Relaxed surfaces of Te2Pt (R-3m)

Miller indices refer to the conventional cell with roughly a = 4.0 Å, c = 16.8 Å. A slab's termination, or an adsorbate's site, needn't be the most stable one. Unless it was free, the lattice is the bulk crystal's, which may come from another functional.

A (0001) slab (3 Pt and 6 Te atoms), relaxed in r2SCAN+rVV10:
9
Lattice="3.9682 0 0 -1.9841 3.4366 0 0 0 29.0058" pbc="T T F"
Te 0 0 7.105
Pt 0 2.291 8.512
Te 1.984 1.146 9.912
Te 0 2.291 13.1
Pt 1.984 1.146 14.503
Te 0 0 15.906
Te 1.984 1.146 19.094
Pt 0 0 20.494
Te 0 2.291 21.901
